Relaxed structures: Pna21 MgSiN2(100) on R-3m RbErS2(10-11)

2 cells of MgSiN2(100) on 2 of RbErS2(10-11), with [011] along [01-1-1]; the film is strained by −1.7% and −2.3% in the plane and +1.5% along its normal. The learned potential PET-MAD placed the film on the substrate, for up to three pairs of terminations. DFT then relaxed up to 6 Å on each side of the interface, with the rest of the substrate held and the rest of the film rigid, and the same atoms of each slab alone.

The interface (12 Er, 28 Mg, 56 N, 12 Rb, 24 S and 28 Si atoms), relaxed in r2SCAN+rVV10:
160
Lattice="-1.9996 7.6954 0 -7.9986 0 0 0 0 53.76" pbc="T T F"
Rb -6.024 4.809 7.109
S -7.969 7.115 8.098
S -4.028 7.054 8.14
Er -8.011 0.702 9.214
Er -3.989 0.76 9.255
S -6.016 2.554 9.927
S -1.983 2.494 9.99
Rb -8.046 4.997 10.657
Rb -3.951 4.979 10.683
S -6.009 7.489 11.711
S -1.988 7.492 11.701
Er -6 1.523 12.548
Er -1.996 1.503 12.558
S -7.999 3.127 13.505
S -3.999 3.127 13.505
Rb -5.999 5.617 14.295
Rb -2 5.617 14.295
S -5.999 0.412 15.085
S -2 0.412 15.085
Er -7.999 2.029 16.007
Er -3.999 2.029 16.007
S -5.999 3.647 16.929
S -2 3.647 16.929
Rb -7.999 6.137 17.719
Rb -3.999 6.137 17.719
S -7.999 0.931 18.509
S -3.999 0.931 18.509
Er -5.999 2.549 19.431
Er -2 2.549 19.431
S -7.999 4.166 20.354
S -3.999 4.166 20.354
Rb -5.999 6.656 21.143
Rb -2 6.656 21.143
S -5.999 1.451 21.933
S -2 1.451 21.933
Er -3.961 3.035 22.912
Er -8.057 3.084 22.868
S -5.985 4.626 23.81
S -1.993 4.615 23.929
Rb -3.898 7.155 24.277
Rb -8.092 7.189 24.521
S -3.994 1.802 25.255
S -8.16 1.859 25.621
Er -6.027 3.278 26.083
S -7.677 5.336 26.927
Er -1.627 3.661 26.994
Rb -4.996 7.031 27.247
S -4.246 3.88 27.877
N -1.258 3.774 29.277
Mg -7.959 5.59 29.334
N -4.016 0.246 29.529
Mg -2.974 1.958 29.623
N -6.651 2.546 29.65
Si -5.462 3.739 29.776
N -3.672 6.329 29.819
Si -2.549 7.48 30.069
N -6.174 5.206 30.249
N -1.112 1.306 30.319
Si -8.222 2.8 30.292
Mg -5.653 0.918 30.4
Mg -2.684 4.685 30.442
Si -5.291 6.713 30.403
N -9.029 7.002 30.604
N -4.133 3.26 30.75
N -8.11 3.217 32.046
Mg -6.658 4.737 32.203
N -5.104 7.015 32.153
Mg -1.716 0.873 32.301
N -5.165 1.28 32.436
Si -4.254 2.739 32.386
N -2.14 5.135 32.407
Si -9.201 6.57 32.354
N -2.675 2.47 33.006
N -7.661 6.295 33.004
Si -1.462 3.705 33.066
Si -6.475 7.548 33.091
Mg -6.959 1.873 33.161
Mg -3.946 5.676 33.178
N -0.06 0.087 33.294
N -5.083 3.939 33.331
N -4.074 0.088 34.785
N -1.074 3.936 34.785
Mg -2.957 1.847 34.915
Mg -7.956 5.695 34.915
Si -5.477 3.701 35.005
Si -2.478 7.548 35.005
N -6.672 2.461 35.109
N -3.673 6.309 35.109
N -1.147 1.288 35.658
N -6.146 5.136 35.658
Si -8.236 2.747 35.761
Si -5.237 6.595 35.761
Mg -5.671 0.861 35.855
Mg -2.671 4.709 35.855
N -4.116 3.195 35.983
N -9.115 7.043 35.983
N -8.116 3.195 37.455
N -5.117 7.042 37.455
Mg -1.673 0.862 37.582
Mg -6.672 4.709 37.582
Si -4.238 2.748 37.676
Si -9.237 6.596 37.676
N -5.145 1.289 37.779
N -2.146 5.136 37.779
N -2.674 2.461 38.327
N -7.673 6.309 38.327
Si -1.478 3.7 38.432
Si -6.478 7.548 38.432
Mg -6.956 1.847 38.523
Mg -3.957 5.694 38.523
N -0.075 0.089 38.653
N -5.074 3.937 38.653
N -4.074 0.088 40.124
N -1.074 3.936 40.124
Mg -2.957 1.847 40.254
Si -5.477 3.701 40.344
Mg -7.956 5.695 40.254
Si -2.478 7.548 40.344
N -6.672 2.461 40.449
N -3.673 6.309 40.449
N -1.147 1.288 40.997
N -6.146 5.136 40.997
Si -8.236 2.747 41.1
Si -5.237 6.595 41.1
Mg -5.671 0.861 41.194
Mg -2.671 4.709 41.194
N -4.116 3.195 41.322
N -9.115 7.043 41.322
N -8.114 3.196 42.799
N -5.115 7.044 42.799
Mg -1.677 0.86 42.927
Mg -6.676 4.708 42.927
Si -4.241 2.765 43.022
Si -9.24 6.613 43.022
N -5.138 1.291 43.1
N -2.138 5.139 43.1
N -2.679 2.457 43.666
Si -1.503 3.699 43.735
N -7.678 6.305 43.666
Si -6.502 7.547 43.735
Mg -6.92 1.824 43.807
Mg -3.92 5.672 43.807
N -0.099 0.089 43.987
N -5.098 3.937 43.987
N -4.082 0.109 45.457
N -1.083 3.957 45.457
Mg -2.977 1.854 45.662
Mg -7.976 5.701 45.662
N -6.644 2.446 45.805
Si -5.382 3.676 45.763
N -3.644 6.294 45.805
Si -2.382 7.523 45.763
Si -8.266 2.613 46.051
Si -5.266 6.461 46.051
N -1.159 1.278 46.331
N -6.158 5.126 46.331
Mg -5.724 0.818 46.618
N -4.067 3.156 46.639
Mg -2.724 4.665 46.618
N -9.066 7.003 46.639

The strained slab of Pna21 MgSiN2(100) alone (28 Mg, 56 N and 28 Si atoms), relaxed in r2SCAN+rVV10:
112
Lattice="-1.9996 7.6954 0 -7.9986 0 0 0 0 30.24" pbc="T T F"
N -4.183 0.06 6.535
Mg -3.047 1.726 6.545
N -1.064 4.048 6.526
Mg -7.924 5.714 6.552
N -6.684 2.443 6.856
N -3.692 6.3 6.855
Si -5.596 3.624 7.125
Si -2.619 7.501 7.108
N -1.202 1.339 7.321
Si -8.292 2.856 7.387
N -6.157 5.142 7.41
Si -5.289 6.66 7.432
Mg -5.689 0.838 7.528
Mg -2.647 4.691 7.481
N -4.077 3.175 7.699
N -9.115 7.067 7.721
N -8.129 3.145 9.184
N -5.103 7.041 9.19
Mg -1.699 0.911 9.346
Si -4.239 2.725 9.433
Mg -6.74 4.707 9.366
Si -9.243 6.572 9.43
N -5.16 1.283 9.503
N -2.16 5.126 9.492
N -2.692 2.47 10.079
Si -1.476 3.697 10.148
N -7.683 6.316 10.066
Si -6.467 7.548 10.149
Mg -6.961 1.837 10.243
Mg -3.96 5.698 10.234
N -0.083 0.083 10.375
N -5.084 3.935 10.369
N -4.084 0.087 11.852
N -1.084 3.934 11.852
Mg -2.967 1.846 11.982
Mg -7.966 5.694 11.982
Si -5.487 3.699 12.073
Si -2.487 7.547 12.073
N -6.682 2.46 12.177
N -3.683 6.307 12.177
N -1.156 1.287 12.726
N -6.155 5.135 12.726
Si -8.246 2.746 12.829
Si -5.247 6.594 12.829
Mg -5.681 0.86 12.923
Mg -2.681 4.708 12.923
N -4.126 3.194 13.05
N -9.125 7.042 13.05
N -8.126 3.193 14.522
N -5.126 7.041 14.522
Mg -1.683 0.86 14.649
Mg -6.682 4.708 14.649
Si -4.247 2.747 14.744
Si -9.247 6.595 14.744
N -5.155 1.287 14.847
N -2.155 5.135 14.847
N -2.684 2.46 15.395
N -7.683 6.307 15.395
Si -1.488 3.699 15.5
Si -6.487 7.547 15.5
Mg -6.966 1.845 15.59
Mg -3.966 5.693 15.59
N -0.084 0.088 15.72
N -5.083 3.935 15.72
N -4.084 0.087 17.192
N -1.084 3.934 17.192
Mg -2.967 1.846 17.321
Mg -7.966 5.694 17.321
Si -5.487 3.699 17.412
Si -2.487 7.547 17.412
N -6.682 2.46 17.516
N -3.683 6.307 17.516
N -1.156 1.287 18.065
N -6.155 5.135 18.065
Si -8.246 2.746 18.168
Si -5.247 6.594 18.168
Mg -5.681 0.86 18.262
Mg -2.681 4.708 18.262
N -4.126 3.194 18.389
N -9.125 7.042 18.389
N -8.124 3.195 19.867
N -5.125 7.042 19.867
Mg -1.686 0.859 19.994
Mg -6.685 4.707 19.994
Si -4.25 2.764 20.089
Si -9.25 6.612 20.089
N -5.148 1.29 20.167
N -2.148 5.138 20.167
N -2.689 2.456 20.734
N -7.688 6.303 20.734
Si -1.512 3.698 20.802
Si -6.512 7.545 20.802
Mg -6.929 1.823 20.874
Mg -3.93 5.671 20.874
N -0.108 0.088 21.055
N -5.108 3.935 21.055
N -4.092 0.108 22.525
N -1.093 3.955 22.525
Mg -2.986 1.852 22.73
Mg -7.986 5.7 22.73
Si -5.392 3.674 22.831
Si -2.392 7.522 22.831
N -6.654 2.445 22.872
N -3.654 6.293 22.872
Si -8.275 2.612 23.118
Si -5.276 6.46 23.118
N -1.168 1.277 23.398
N -6.167 5.125 23.398
Mg -5.734 0.816 23.686
N -4.077 3.154 23.707
Mg -2.734 4.664 23.686
N -9.076 7.002 23.707
